Relaxed surfaces of La3CrS6 (Pnnm)

Miller indices refer to the conventional cell with roughly a = 13.8 Å, b = 16.5 Å, c = 4.0 Å. A slab's termination, or an adsorbate's site, needn't be the most stable one. Unless it was free, the lattice is the bulk crystal's, which may come from another functional.

A (110) slab (4 Cr, 12 La and 24 S atoms, net moment 11.8 μB), relaxed in r2SCAN with the first 14 atoms held:
40
Lattice="3.9695 0 0 0 21.525 0 0 0 25.4702" pbc="T T F"
La 0 17.497 10.949
S 1.985 12.12 11.365
S 0 6.771 11.749
La 0 9.894 11.669
S 0 0.888 11.761
S 1.985 3.655 12.152
S 0 14.843 12.655
La 1.985 20.761 13.085
S 1.985 17.786 13.174
Cr 0 2.68 13.407
Cr 1.985 13.442 13.407
S 1.985 9.099 13.639
La 1.985 6.124 13.729
S 0 12.042 14.158
S 0 6.886 7.732
S 0 18.517 8.096
S 0 0.024 8.222
Cr 1.985 19.885 8.31
Cr 0 9.005 8.524
S 0 11.246 8.569
S 0 3.664 9.115
La 1.985 5.808 9.536
La 1.985 1.671 9.628
S 1.985 8.764 9.74
S 1.985 15.698 9.675
La 0 13.684 9.921
S 1.985 19.628 10.562
S 1.985 1.642 14.683
S 0 4.432 15.107
S 0 20.226 15.104
La 0 17.197 15.27
S 1.985 14.826 15.689
La 0 9.181 15.868
S 1.985 7.162 16.455
La 0 13.004 16.639
La 1.985 3.361 16.814
La 1.985 20.916 16.978
S 1.985 11.041 17.214
S 1.985 18.172 17.167
S 0 1.49 17.847

A (011) slab (12 Cr, 36 La and 72 S atoms, net moment 36 μB), relaxed in r2SCAN:
120
Lattice="13.8888 0 0 0 16.9169 0 0 0 27.3602" pbc="T T F"
S 2.098 7.579 7.795
S 11.552 7.997 8.004
S 0.969 0.596 8.378
S 5.987 8.88 8.448
Cr 13.804 7.655 8.461
S 7.551 13.759 8.451
S 4.208 2.931 8.689
S 8.675 3.761 8.797
S 2.857 11.57 8.769
S 12.247 12.246 8.765
La 7.657 11.007 8.885
La 13.155 2.61 8.974
La 2.599 5.187 9.16
La 4.628 13.633 9.198
S 11.75 0.077 9.337
S 13.462 5.62 9.439
La 10.412 14.199 9.483
S 1.926 14.721 9.492
La 10.325 5.975 9.607
S 5.145 6.092 9.652
La 3.554 9.094 9.915
Cr 0.077 16.026 10.011
La 3.255 0.772 10.087
S 6.606 0.454 10.246
La 9.298 1.408 10.184
Cr 6.808 7.549 10.234
La 11.457 9.919 10.159
S 8.822 8.803 10.255
S 0.308 8.926 10.321
La 6.284 3.673 10.541
La 0.727 12.294 10.555
S 1.308 2.99 10.827
S 5.703 11.532 10.811
S 9.479 12.017 11.022
S 11.357 3.382 11.054
S 12.765 14.432 11.468
S 8.033 5.89 11.604
S 2.386 6.691 11.644
S 4.599 15.179 11.624
S 9.323 15.792 11.787
Cr 0.009 6.983 11.867
S 11.506 7.3 11.888
Cr 6.919 15.661 11.939
S 1.011 16.719 12.063
S 5.862 8.244 12.215
S 4.305 1.976 12.484
S 2.631 10.427 12.454
S 8.372 2.645 12.609
S 12.533 11.116 12.599
La 7.705 10.458 12.805
La 13.203 2.049 12.874
La 2.546 4.222 13.133
La 4.452 12.65 13.129
S 1.736 13.531 13.146
S 5.231 5.026 13.24
S 13.551 5.029 13.312
La 10.279 5.02 13.39
La 10.492 13.467 13.367
S 7.277 13.597 13.367
Cr 13.872 15.061 13.611
Cr 6.927 6.589 13.749
S 0.332 8.052 13.993
La 3.548 8.182 13.993
La 3.334 16.63 13.97
S 6.607 16.62 14.049
S 12.175 16.624 14.12
La 9.491 0.51 14.227
S 8.68 8.119 14.214
La 11.396 9 14.231
La 6.259 2.684 14.486
La 0.76 11.191 14.555
S 1.427 2.088 14.751
S 5.589 10.534 14.761
S 11.249 2.757 14.876
S 9.575 11.223 14.906
S 12.807 13.405 15.145
S 7.955 4.931 15.297
Cr 13.864 5.988 15.421
S 4.561 14.349 15.473
Cr 6.953 14.667 15.494
S 2.379 5.858 15.573
S 11.544 6.471 15.737
S 9.331 14.959 15.716
S 1.088 15.76 15.756
S 5.82 7.218 15.892
S 4.413 1.35 16.307
S 2.534 9.632 16.338
S 8.252 1.742 16.533
S 12.648 10.118 16.549
La 13.228 1.06 16.819
La 7.672 9.355 16.805
S 7.253 12.723 17.04
S 13.551 4.279 17.114
S 1.877 12.847 17.105
Cr 13.753 14.1 17.126
La 2.353 3.325 17.176
La 4.513 11.731 17.201
La 10.199 3.96 17.273
Cr 7.021 5.624 17.349
La 10.499 12.556 17.445
S 12.09 15.558 17.708
La 3.381 15.675 17.753
S 8.871 6.928 17.868
La 3.468 7.45 17.877
S 6.518 16.03 17.921
S 4.805 4.656 18.023
La 11.572 8.016 18.162
La 9.543 16.463 18.2
La 6.211 2.122 18.386
La 0.713 10.642 18.475
S 1.731 0.971 18.563
S 5.303 9.404 18.595
S 9.802 10.08 18.591
S 11.152 1.802 18.671
S 0.607 7.89 18.909
S 12.932 12.769 18.912
Cr 6.86 13.995 18.899
S 7.914 4.137 18.982
S 4.608 13.653 19.356
S 9.043 14.071 19.566

A (100) slab (4 Cr, 12 La and 24 S atoms, net moment 11.6 μB), relaxed in r2SCAN with the first 15 atoms held:
40
Lattice="3.9695 0 0 0 16.4446 0 0 0 29.3719" pbc="T T F"
Cr 0 0 12.139
Cr 0 8.222 12.139
S 1.985 6.667 12.469
La 1.985 3.539 12.878
S 1.985 15.287 13.222
S 0 12.418 13.512
S 0 1.612 13.869
S 0 8.529 14.553
La 1.985 10.645 14.607
S 0 4.754 14.764
La 0 14.855 15.466
La 1.985 6.633 15.757
S 1.985 12.976 16.458
La 0 2.423 16.615
S 1.985 0.307 16.67
S 1.985 3.293 7.889
La 0 1.774 9.143
La 1.985 9.837 9.108
S 0 7.728 9.215
S 0 11.74 9.373
La 1.985 5.635 9.587
S 0 15.037 10.235
S 0 4.081 10.818
S 1.985 1.18 11.117
La 1.985 13.183 11.282
S 1.985 9.738 11.805
S 1.985 9.738 17.265
S 1.985 4.207 17.616
S 0 7.001 17.888
La 0 11.661 18.427
S 0 15.01 18.65
Cr 1.985 0.118 19.109
Cr 1.985 8.133 19.112
S 0 1.703 19.374
La 0 4.762 19.726
S 0 9.198 19.981
S 1.985 12.355 20.44
S 1.985 6.361 20.755
La 0 14.308 21.283
S 1.985 16.19 21.497

A (001) slab (12 Cr, 36 La and 72 S atoms, net moment 36 μB), relaxed in r2SCAN:
120
Lattice="13.8888 0 0 0 16.4446 0 0 0 25.5638" pbc="T T F"
S 6.409 2.304 7.046
S 7.48 14.141 7.046
S 11.904 0.768 7.478
S 1.984 15.676 7.478
S 1.537 3.776 7.695
S 12.352 12.669 7.695
La 9.242 2.295 7.774
S 2.214 7.956 7.756
S 11.674 8.489 7.756
La 4.647 14.149 7.774
S 11.077 4.309 7.862
S 2.811 12.135 7.862
La 3.402 1.784 7.977
La 6.298 4.959 8.014
S 8.048 7.05 7.996
S 5.841 9.395 7.996
La 7.591 11.485 8.014
La 10.487 14.661 7.977
Cr 0 8.222 8.312
Cr 0 0 8.375
La 13.172 3.458 9.526
La 2.458 5.778 9.521
La 10.341 6.562 9.501
La 3.548 9.882 9.501
La 11.43 10.666 9.521
La 0.717 12.987 9.526
S 9.197 0.288 9.846
S 8.206 3.984 9.818
Cr 6.944 8.222 9.811
S 5.682 12.461 9.818
S 4.692 16.157 9.846
S 4.4 3.483 9.928
S 5.174 6.637 9.92
S 13.54 6.576 9.86
S 8.715 9.807 9.92
S 0.348 9.869 9.86
S 9.488 12.961 9.928
S 1.096 1.201 9.996
S 12.793 15.244 9.996
Cr 6.944 0 10.413
S 12.138 1.578 11.709
S 1.359 4.053 11.684
S 11.276 4.724 11.691
S 2.411 7.88 11.672
Cr 0 8.222 11.693
S 11.478 8.564 11.672
S 2.613 11.721 11.691
S 12.529 12.392 11.684
S 1.751 14.867 11.709
S 8.043 7.031 11.778
S 5.846 9.414 11.778
Cr 0 0 11.928
La 9.452 2.451 11.904
La 6.208 4.723 11.934
La 7.681 11.721 11.934
La 4.437 13.993 11.904
La 3.346 1.606 11.976
S 6.591 1.57 12.037
La 10.543 14.838 11.976
S 7.298 14.874 12.037
S 13.535 6.652 13.526
S 0.354 9.792 13.526
La 13.153 3.499 13.629
La 10.29 6.616 13.587
Cr 6.944 8.222 13.636
La 3.598 9.829 13.587
La 0.736 12.945 13.629
La 2.508 5.771 13.659
La 11.381 10.673 13.659
S 1.098 1.192 13.785
S 12.79 15.253 13.785
Cr 6.944 0 13.87
S 9.355 0.342 13.892
S 4.331 3.499 13.872
S 8.304 4.17 13.88
S 5.193 6.644 13.855
S 8.696 9.8 13.855
S 5.585 12.275 13.88
S 9.558 12.946 13.872
S 4.534 16.103 13.892
Cr 0 8.222 15.15
S 12.119 1.585 15.644
S 11.345 4.739 15.635
S 8.04 7.021 15.568
S 5.849 9.423 15.568
S 2.544 11.705 15.635
S 1.77 14.86 15.644
S 6.596 1.646 15.704
S 1.262 4.238 15.746
S 2.252 7.935 15.718
S 11.637 8.51 15.718
S 12.627 12.206 15.746
S 7.293 14.798 15.704
Cr 0 0 15.753
La 9.403 2.444 16.043
La 6.227 4.764 16.037
La 7.662 11.68 16.037
La 4.486 14 16.043
La 3.396 1.66 16.063
La 10.492 14.785 16.063
Cr 6.944 8.222 17.189
Cr 6.944 0 17.252
La 13.242 3.263 17.55
La 0.647 13.182 17.55
S 1.104 1.172 17.567
La 10.346 6.439 17.587
La 3.543 10.006 17.587
S 12.785 15.272 17.567
S 4.133 3.913 17.702
S 9.756 12.531 17.702
S 9.159 0.267 17.807
La 2.297 5.927 17.79
La 11.591 10.517 17.79
S 4.73 16.178 17.807
S 8.482 4.447 17.869
S 5.407 11.998 17.869
S 4.96 7.454 18.086
S 8.929 8.991 18.086
S 13.353 5.918 18.517
S 0.536 10.526 18.517
